Relaxed structures: Pm-3m YMg(111) on P6/mmm LaZn5(0001)

1 cell of YMg(111) on 1 of LaZn5(0001), with [1-10] along [11-20]; the film is strained by +0.6% and +0.6% in the plane and +0.0% along its normal. The learned potential PET-MAD placed the film on the substrate, for up to three pairs of terminations. DFT then relaxed up to 6 Å on each side of the interface, with the rest of the substrate held and the rest of the film rigid, and the same atoms of each slab alone.

The interface (3 La, 6 Mg, 6 Y and 15 Zn atoms), relaxed in r2SCAN+rVV10:
30
Lattice="5.4098 0 0 -2.7049 4.685 0 0 0 38.4" pbc="T T F"
La 0.001 0.002 7.53
Zn 2.709 1.568 7.523
Zn 0 3.121 7.52
Zn 2.696 0 9.609
Zn -1.352 2.342 9.614
Zn 1.349 2.341 9.61
La 0 0.002 11.716
Zn 2.702 1.559 11.707
Zn 0.001 3.123 11.706
Zn 2.705 0 13.812
Zn 1.351 2.343 13.805
Zn 4.056 2.342 13.811
La 5.408 0 15.806
Zn 2.694 1.568 15.946
Zn 0.007 3.118 15.92
Zn -1.329 2.356 18.044
Zn -0.002 4.656 18.044
Zn 1.317 2.361 18.056
Y 5.402 0.002 19.428
Mg 2.693 1.566 20.34
Y 0.002 3.119 21.201
Mg 5.401 0.001 22.566
Y 2.701 1.559 23.518
Mg -0.017 3.128 24.682
Y 5.393 0.004 25.78
Mg 2.691 1.565 26.777
Y -0.017 3.125 27.954
Mg 2.691 4.684 29.21
Y 2.69 1.56 29.948
Mg -0.015 3.124 30.99

The strained slab of Pm-3m YMg(111) alone (6 Mg and 6 Y atoms), relaxed in r2SCAN+rVV10:
12
Lattice="5.4098 0 0 -2.7049 4.685 0 0 0 25.6" pbc="T T F"
Y 2.71 4.674 6.958
Mg 2.7 1.557 7.915
Y -0.003 3.115 8.973
Mg 2.703 4.675 10.139
Y 2.693 1.556 11.18
Mg -0.016 3.118 12.306
Y 2.689 4.68 13.404
Mg 2.692 1.556 14.402
Y -0.017 3.115 15.579
Mg 2.692 4.675 16.834
Y 2.69 1.551 17.572
Mg -0.014 3.115 18.614

The interface (3 La, 6 Mg, 6 Y and 15 Zn atoms), relaxed in r2SCAN+rVV10:
30
Lattice="5.4098 0 0 -2.7049 4.685 0 0 0 38.4" pbc="T T F"
La 0.001 0.002 7.449
Zn 2.709 1.568 7.442
Zn 0 3.121 7.438
Zn 2.696 0 9.527
Zn -1.352 2.342 9.532
Zn 1.349 2.341 9.529
La 0 0.002 11.634
Zn 2.702 1.559 11.625
Zn 0.001 3.123 11.624
Zn -1.343 2.344 13.721
Zn 1.345 2.347 13.715
Zn 0.004 4.676 13.722
La 0.001 0 15.762
Zn 2.7 1.566 15.784
Zn 0.006 3.121 15.843
Zn 2.713 0.002 17.948
Zn -1.349 2.337 17.947
Zn 1.356 2.342 17.949
Mg 5.404 0.006 19.276
Y 2.704 1.565 20.526
Mg 0.001 3.125 21.149
Y 5.396 0.011 22.623
Mg 2.694 1.571 23.694
Y -0.013 3.133 24.688
Mg 5.397 0.01 25.786
Y 2.689 1.57 26.863
Mg -0.013 3.132 27.941
Y 5.397 0.005 29.109
Mg 2.692 1.569 30.14
Y -0.016 3.128 31.09

The strained slab of Pm-3m YMg(111) alone (6 Mg and 6 Y atoms), relaxed in r2SCAN+rVV10:
12
Lattice="5.4098 0 0 -2.7049 4.685 0 0 0 25.6" pbc="T T F"
Mg -0.005 0.014 6.992
Y 2.7 1.573 8.032
Mg -0.003 3.134 8.768
Y 5.402 0.011 10.026
Mg 2.696 1.573 11.2
Y -0.012 3.134 12.206
Mg 5.398 0.01 13.304
Y 2.689 1.57 14.381
Mg -0.012 3.132 15.458
Y 5.398 0.005 16.627
Mg 2.693 1.569 17.658
Y -0.015 3.128 18.608

The interface (3 La, 6 Mg, 6 Y and 15 Zn atoms), relaxed in r2SCAN+rVV10:
30
Lattice="5.4098 0 0 -2.7049 4.685 0 0 0 38.4" pbc="T T F"
Zn 1.352 2.348 7.052
Zn 4.053 2.34 7.053
Zn 0 4.683 7.054
La 0.001 0.001 9.143
Zn 2.703 1.562 9.219
Zn 0.001 3.123 9.218
Zn 2.705 0 11.264
Zn -1.351 2.341 11.265
Zn 1.353 2.344 11.266
Zn 0.002 3.118 13.345
La 2.702 4.682 13.349
Zn 2.697 1.568 13.369
Zn -1.324 2.357 15.45
Zn 1.328 2.367 15.443
Zn 0.01 4.652 15.433
Zn 2.668 1.541 17.392
La 0.039 0.028 17.627
Zn 0.028 3.137 17.667
Mg 3.329 1.914 19.827
Y 0.554 3.439 20.664
Mg 0.522 0.311 21.601
Y 3.242 1.875 22.925
Mg 0.54 3.431 23.948
Y 0.525 0.305 25.035
Mg 3.23 1.866 26.133
Y 0.522 3.426 27.21
Mg 0.525 0.303 28.288
Y 3.23 1.861 29.457
Mg 0.525 3.425 30.488
Y 0.522 0.299 31.437
